Relaxed structures: P63/mmc MoSe2(0001) on R-3m RbLaO2(0001)

8 cells of MoSe2(0001) on 6 of RbLaO2(0001), with [11-20] along [1-100]; the film is strained by −2.6% and −2.6% in the plane and +1.8% along its normal. The learned potential PET-MAD placed the film on the substrate, for up to three pairs of terminations. DFT then relaxed up to 6 Å on each side of the interface, with the rest of the substrate held and the rest of the film rigid, and the same atoms of each slab alone.

The strained slab of P63/mmc MoSe2(0001) alone (32 Mo and 64 Se atoms), relaxed in r2SCAN+rVV10:
96
Lattice="-5.5835 -3.2237 0 5.5835 -9.671 0 0 0 38.4" pbc="T T F"
Se 1.845 -10.73 7.523
Se -0.947 -9.118 7.522
Se 4.637 -9.118 7.523
Se 1.845 -7.506 7.523
Se -0.946 -5.894 7.523
Se -3.738 -4.282 7.523
Se 1.845 -4.282 7.522
Se -0.946 -2.671 7.522
Mo 0.915 -12.341 9.208
Mo 3.707 -10.73 9.208
Mo 0.915 -9.118 9.208
Mo -1.877 -7.506 9.208
Mo 3.707 -7.506 9.208
Mo 0.915 -5.894 9.208
Mo -1.877 -4.282 9.208
Mo 0.915 -2.67 9.208
Se 1.845 -10.73 10.895
Se -0.946 -9.118 10.895
Se 4.637 -9.118 10.895
Se 1.845 -7.506 10.895
Se -0.946 -5.894 10.895
Se -3.738 -4.283 10.895
Se 1.846 -4.282 10.895
Se -0.946 -2.671 10.895
Se 0.914 -12.342 14.175
Se 3.706 -10.73 14.175
Se 0.914 -9.118 14.175
Se -1.878 -7.507 14.175
Se 3.706 -7.507 14.175
Se 0.914 -5.895 14.175
Se -1.878 -4.283 14.175
Se 0.914 -2.671 14.175
Mo 1.844 -10.73 15.862
Mo -0.948 -9.118 15.862
Mo 4.636 -9.118 15.862
Mo 1.844 -7.507 15.862
Mo -0.948 -5.895 15.862
Mo -3.74 -4.283 15.862
Mo 1.844 -4.283 15.862
Mo -0.948 -2.671 15.862
Se 0.914 -12.342 17.55
Se 3.705 -10.73 17.55
Se 0.914 -9.118 17.55
Se -1.878 -7.506 17.55
Se 3.705 -7.506 17.55
Se 0.914 -5.894 17.55
Se -1.878 -4.282 17.55
Se 0.913 -2.671 17.55
Se 1.845 -10.729 20.85
Se -0.947 -9.117 20.85
Se 4.637 -9.117 20.85
Se 1.845 -7.505 20.85
Se -0.947 -5.893 20.85
Se -3.739 -4.281 20.85
Se 1.845 -4.281 20.85
Se -0.947 -2.669 20.85
Mo 0.915 -12.341 22.536
Mo 3.707 -10.729 22.536
Mo 0.915 -9.117 22.536
Mo -1.877 -7.505 22.536
Mo 3.707 -7.505 22.536
Mo 0.915 -5.894 22.536
Mo -1.877 -4.282 22.536
Mo 0.915 -2.67 22.536
Se 1.846 -10.729 24.224
Se -0.946 -9.117 24.224
Se 4.638 -9.117 24.224
Se 1.846 -7.506 24.224
Se -0.946 -5.894 24.224
Se -3.737 -4.282 24.224
Se 1.846 -4.282 24.224
Se -0.946 -2.67 24.224
Se 0.916 -12.341 27.517
Se 3.708 -10.73 27.517
Se 0.917 -9.118 27.517
Se -1.875 -7.506 27.517
Se 3.708 -7.506 27.517
Se 0.916 -5.894 27.517
Se -1.875 -4.282 27.517
Se 0.917 -2.671 27.517
Mo 1.846 -10.73 29.195
Mo -0.946 -9.118 29.195
Mo 4.638 -9.118 29.195
Mo 1.846 -7.506 29.195
Mo -0.946 -5.894 29.195
Mo -3.737 -4.282 29.195
Mo 1.846 -4.282 29.195
Mo -0.946 -2.671 29.195
Se 0.917 -12.341 30.878
Se 3.709 -10.729 30.878
Se 0.917 -9.117 30.878
Se -1.875 -7.505 30.878
Se 3.709 -7.505 30.878
Se 0.917 -5.893 30.878
Se -1.875 -4.281 30.878
Se 0.917 -2.67 30.878
